Relaxed structures from a DFT study of Ta on Hf's site in HfZrO4 (P-1)

They can include metastable forms and reference structures, such as a clean host or a free molecule. Learned potentials proposed many of the starting structures, and made any amorphous part.

A periodic cell (Hf11O48TaZr12, charge -1, net moment 2 μB), relaxed in DD-RSH-CAM:
72
Lattice="-6.0065 5.1987 -5.2178 -6.0416 -5.2094 -5.2139 -3.3502 0.0228 10.493" pbc="T T T"
O -8.557 -0.907 -7.04
Zr -10.231 0.242 -6.744
Hf -7.36 -2.403 -6.302
Hf -7.339 2.82 -6.293
O -9.034 1.71 -5.969
O -10.947 -1.265 -5.331
O -6.35 -3.944 -5.152
O -11.357 1.285 -5.064
O -6.229 1.267 -5.08
O -8.141 -1.7 -4.444
O -8.087 3.501 -4.421
Hf -9.826 -2.816 -4.126
Hf -9.783 2.386 -4.097
Zr -6.897 -0.265 -3.686
Zr -12.054 -0.216 -3.674
O -8.602 0.895 -3.356
O -10.495 -1.344 -2.718
O -5.337 -1.293 -2.663
O -5.334 3.863 -2.732
O -5.858 -3.882 -2.463
O -5.794 1.353 -2.466
O -10.919 1.34 -2.44
O -12.798 -0.899 -1.794
O -7.682 -0.935 -1.823
O -2.514 -0.883 -1.813
O -7.655 4.298 -1.817
Zr -14.497 0.236 -1.464
Zr -9.351 0.221 -1.489
Zr -4.236 0.211 -1.505
Hf -6.46 -2.387 -1.062
Hf -6.453 2.83 -1.076
O -3.051 1.728 -0.786
O -8.171 -3.507 -0.741
O -8.155 1.701 -0.743
O -10.043 -1.271 -0.101
O -4.903 -1.269 -0.081
O -5.356 1.273 0.15
O -10.474 1.278 0.174
O -12.351 -1.72 0.828
O -7.234 -1.692 0.802
O -7.217 3.512 0.804
Hf -8.944 -2.809 1.12
Hf -8.914 2.39 1.13
Zr -0.867 -0.186 1.52
Zr -11.189 -0.205 1.579
Zr -6.028 -0.222 1.553
O -2.599 0.91 1.845
O -7.729 -4.279 1.878
O -12.846 0.873 1.899
O -7.718 0.911 1.872
O -9.591 -1.336 2.533
O -4.465 -1.34 2.521
O -9.575 3.866 2.527
O -10.048 -3.844 2.763
O -4.906 1.346 2.766
O -10.027 1.36 2.794
O -6.781 -0.901 3.428
Zr -3.331 0.227 3.722
Zr -8.476 0.233 3.755
Hf -5.595 -2.384 4.199
Hf -5.567 2.826 4.166
O -7.299 -3.502 4.505
O -7.27 1.716 4.486
O -4.019 -1.267 5.13
O -9.162 -1.232 5.145
O -9.117 3.949 5.149
O -4.454 1.276 5.37
O -6.34 -1.689 6.053
Ta -8.096 -2.802 6.348
Hf -8.025 2.402 6.369
Zr -5.152 -0.22 6.78
O -6.839 0.913 7.102

A periodic cell (Hf11O48TaZr12, charge -2, net moment 1 μB), relaxed in DD-RSH-CAM:
72
Lattice="-6.0065 5.1987 -5.2178 -6.0416 -5.2094 -5.2139 -3.3502 0.0228 10.493" pbc="T T T"
O -8.562 -0.898 -7.059
Zr -10.232 0.246 -6.745
Hf -7.376 -2.396 -6.298
Hf -7.335 2.813 -6.291
O -9.039 1.721 -5.973
O -10.963 -1.263 -5.34
O -6.362 -3.939 -5.15
O -11.357 1.279 -5.062
O -6.215 1.281 -5.118
O -8.191 -1.705 -4.488
O -8.071 3.481 -4.406
Hf -9.815 -2.815 -4.145
Ta -4.786 -2.805 -4.13
Hf -9.78 2.374 -4.086
Zr -12.049 -0.216 -3.672
Zr -6.841 -0.317 -3.645
O -8.644 0.868 -3.359
O -10.497 -1.349 -2.717
O -5.332 3.864 -2.738
O -5.177 -1.341 -2.576
O -5.857 -3.914 -2.457
O -5.792 1.377 -2.473
O -10.953 1.347 -2.434
O -12.8 -0.892 -1.79
O -7.641 -0.895 -1.769
O -2.477 -0.859 -1.796
O -7.656 4.303 -1.811
Zr -14.503 0.244 -1.463
Zr -9.347 0.224 -1.511
Zr -4.258 0.203 -1.509
Hf -6.439 -2.382 -1.079
Hf -6.452 2.828 -1.084
O -8.174 -3.498 -0.752
O -3.056 1.728 -0.8
O -8.162 1.715 -0.748
O -10.042 -1.272 -0.108
O -4.899 -1.266 -0.039
O -5.372 1.27 0.146
O -10.479 1.281 0.164
O -12.352 -1.719 0.823
O -7.229 -1.702 0.814
O -7.218 3.513 0.809
Hf -8.94 -2.802 1.118
Hf -8.916 2.388 1.125
Zr -0.867 -0.185 1.519
Zr -11.202 -0.195 1.568
Zr -6.025 -0.227 1.557
O -2.607 0.895 1.839
O -7.734 -4.287 1.87
O -12.859 0.889 1.894
O -7.723 0.91 1.864
O -9.601 -1.325 2.514
O -4.46 -1.346 2.539
O -9.561 3.864 2.527
O -10.046 -3.84 2.756
O -4.908 1.34 2.77
O -10.037 1.361 2.779
O -6.782 -0.896 3.431
Zr -3.335 0.231 3.724
Zr -8.488 0.235 3.758
Hf -5.608 -2.38 4.206
Hf -5.566 2.825 4.16
O -7.319 -3.491 4.51
O -7.257 1.714 4.477
O -4.025 -1.262 5.136
O -9.143 -1.245 5.11
O -9.114 3.956 5.149
O -4.453 1.278 5.373
O -6.356 -1.689 6.058
Hf -8.033 2.393 6.361
Zr -5.158 -0.224 6.793
O -6.844 0.904 7.092

A periodic cell (Hf11O48TaZr12, charge -3), relaxed in HSE06:
72
Lattice="-6.0065 5.1987 -5.2178 -6.0416 -5.2094 -5.2139 -3.3502 0.0228 10.493" pbc="T T T"
O -8.546 -0.84 -7.05
Zr -10.236 0.269 -6.74
Hf -7.382 -2.364 -6.33
Hf -7.344 2.831 -6.291
O -9.047 1.747 -5.972
O -10.969 -1.232 -5.324
O -6.535 -3.875 -5.219
O -6.229 1.255 -5.118
O -11.362 1.302 -5.05
O -8.211 -1.662 -4.501
O -8.047 3.471 -4.388
Ta -4.868 -2.897 -4.164
Hf -9.819 -2.799 -4.16
Hf -9.754 2.392 -4.08
Zr -12.057 -0.192 -3.656
Zr -6.822 -0.354 -3.645
O -8.64 0.85 -3.373
O -10.485 -1.339 -2.704
O -5.271 3.86 -2.712
O -5.143 -1.363 -2.599
O -5.828 1.382 -2.496
O -5.878 -3.913 -2.428
O -10.96 1.364 -2.428
O -7.625 -0.876 -1.754
O -2.475 -0.821 -1.777
O -7.628 4.336 -1.793
O -12.785 -0.851 -1.748
Zr -9.348 0.235 -1.509
Zr -4.276 0.217 -1.525
Zr -14.534 0.254 -1.403
Hf -6.424 -2.374 -1.078
Hf -6.443 2.85 -1.09
O -3.118 1.799 -0.86
O -8.177 -3.471 -0.761
O -8.173 1.749 -0.768
O -10.029 -1.258 -0.099
O -4.88 -1.25 -0.036
O -5.395 1.281 0.137
O -10.486 1.292 0.154
O -12.342 -1.725 0.846
O -7.218 -1.704 0.835
O -7.211 3.508 0.837
Hf -8.945 -2.805 1.121
Hf -8.921 2.404 1.128
Zr -0.784 -0.135 1.495
Zr -11.2 -0.168 1.575
Zr -6.019 -0.212 1.557
O -7.737 0.903 1.842
O -2.614 0.928 1.823
O -7.742 -4.28 1.869
O -12.83 0.933 1.902
O -9.577 -1.319 2.522
O -4.443 -1.335 2.545
O -9.563 3.87 2.531
O -10.083 -3.827 2.721
O -10.036 1.375 2.78
O -4.93 1.36 2.754
O -6.758 -0.854 3.453
Zr -3.321 0.245 3.697
Zr -8.493 0.243 3.762
Hf -5.617 -2.367 4.222
Hf -5.563 2.84 4.163
O -7.368 -3.413 4.478
O -7.27 1.747 4.452
O -9.112 -1.248 5.127
O -4.02 -1.248 5.144
O -9.115 3.902 5.137
O -4.466 1.281 5.352
O -6.367 -1.733 6.09
Hf -8.046 2.405 6.357
Zr -5.169 -0.228 6.787
O -6.873 0.886 7.048

A periodic cell (Hf11O48TaZr12, charge -3), relaxed in DD-RSH-CAM:
72
Lattice="-6.0065 5.1987 -5.2178 -6.0416 -5.2094 -5.2139 -3.3502 0.0228 10.493" pbc="T T T"
O -8.571 -0.872 -7.08
Zr -10.226 0.267 -6.732
Hf -7.385 -2.367 -6.333
Hf -7.342 2.838 -6.285
O -9.029 1.729 -5.949
O -10.984 -1.238 -5.333
O -6.532 -3.866 -5.226
O -6.206 1.255 -5.11
O -11.344 1.303 -5.035
O -8.23 -1.637 -4.535
O -8.059 3.494 -4.412
Hf -9.816 -2.796 -4.161
Ta -4.913 -2.881 -4.141
Hf -9.743 2.391 -4.073
Zr -6.805 -0.386 -3.654
Zr -12.063 -0.194 -3.661
O -8.625 0.862 -3.353
O -10.504 -1.337 -2.718
O -5.29 3.854 -2.718
O -5.121 -1.344 -2.589
O -5.81 1.37 -2.487
O -5.866 -3.933 -2.394
O -10.941 1.355 -2.413
O -12.803 -0.875 -1.778
O -7.637 -0.91 -1.787
O -2.479 -0.836 -1.798
O -7.651 4.308 -1.817
Zr -9.337 0.235 -1.513
Zr -4.268 0.215 -1.519
Zr -14.522 0.261 -1.411
Hf -6.429 -2.383 -1.08
Hf -6.449 2.848 -1.095
O -3.102 1.78 -0.835
O -8.162 -3.502 -0.734
O -8.16 1.722 -0.744
O -10.037 -1.261 -0.117
O -4.896 -1.254 -0.04
O -5.383 1.283 0.146
O -10.482 1.296 0.169
O -12.357 -1.696 0.817
O -7.238 -1.679 0.804
O -7.232 3.533 0.809
Hf -8.946 -2.803 1.12
Hf -8.919 2.403 1.129
Zr -0.783 -0.117 1.501
Zr -11.214 -0.163 1.575
Zr -6.022 -0.218 1.554
O -2.596 0.961 1.848
O -7.72 -4.251 1.893
O -7.719 0.929 1.866
O -12.826 0.955 1.93
O -9.598 -1.311 2.511
O -4.458 -1.331 2.538
O -9.576 3.872 2.518
O -10.059 -3.83 2.727
O -10.026 1.374 2.788
O -4.915 1.354 2.763
O -6.777 -0.879 3.425
Zr -3.319 0.243 3.698
Zr -8.488 0.248 3.76
Hf -5.633 -2.369 4.227
Hf -5.562 2.841 4.159
O -7.377 -3.428 4.505
O -7.25 1.725 4.476
O -4.039 -1.254 5.134
O -9.113 -1.244 5.113
O -9.111 3.909 5.127
O -4.455 1.286 5.36
O -6.379 -1.71 6.069
Hf -8.041 2.408 6.36
Zr -5.173 -0.231 6.782
O -6.853 0.912 7.075
